Relaxed surfaces of TiTa2B4In (Pmmm)

Miller indices refer to the conventional cell with roughly a = 3.2 Å, b = 3.1 Å, c = 9.1 Å. A slab's termination, or an adsorbate's site, needn't be the most stable one. Unless it was free, the lattice is the bulk crystal's, which may come from another functional.

A (001) slab (8 B, 2 In, 4 Ta and 2 Ti atoms), relaxed in r2SCAN with the first 7 atoms held:
16
Lattice="2.9973 0 0 0 3.1319 0 0 0 32.6003" pbc="T T F"
B 0 1.566 11.915
Ta 1.499 0 12.86
In 0 1.566 15.153
Ta 1.499 0 17.447
B 0 1.566 18.392
B 1.499 1.566 19.248
Ti 0 0 20.152
Ta 1.499 0 7.512
B 0 1.566 8.381
B 1.499 1.566 9.251
Ti 0 0 10.158
B 1.499 1.566 11.068
B 1.499 1.566 21.055
B 0 1.566 21.916
Ta 1.499 0 22.827
In 0 1.566 25.033

A (001) slab (16 B, 4 In, 8 Ta and 4 Ti atoms), relaxed in r2SCAN:
32
Lattice="2.9973 0 0 0 6.2638 0 0 0 34.8939" pbc="T T F"
In 0 1.566 7.852
Ta 1.499 3.18 9.789
Ta 1.499 6.216 9.789
B 0 1.566 10.657
B 0 4.698 10.705
B 1.499 1.566 11.515
B 1.499 4.698 11.582
Ti 0 0.002 12.456
Ti 0 3.13 12.456
B 1.499 1.566 13.35
B 1.499 4.698 13.372
B 0 1.566 14.205
B 0 4.698 14.222
Ta 1.499 0.008 15.152
Ta 1.499 3.124 15.152
In 0 4.698 17.442
In 0 1.566 17.452
Ta 1.499 3.14 19.742
Ta 1.499 6.255 19.742
B 0 1.566 20.672
B 0 4.698 20.689
B 1.499 1.566 21.522
B 1.499 4.698 21.544
Ti 0 3.134 22.438
Ti 0 6.262 22.438
B 1.499 1.566 23.312
B 1.499 4.698 23.379
B 0 1.566 24.189
B 0 4.698 24.237
Ta 1.499 0.048 25.105
Ta 1.499 3.084 25.105
In 0 4.698 27.042
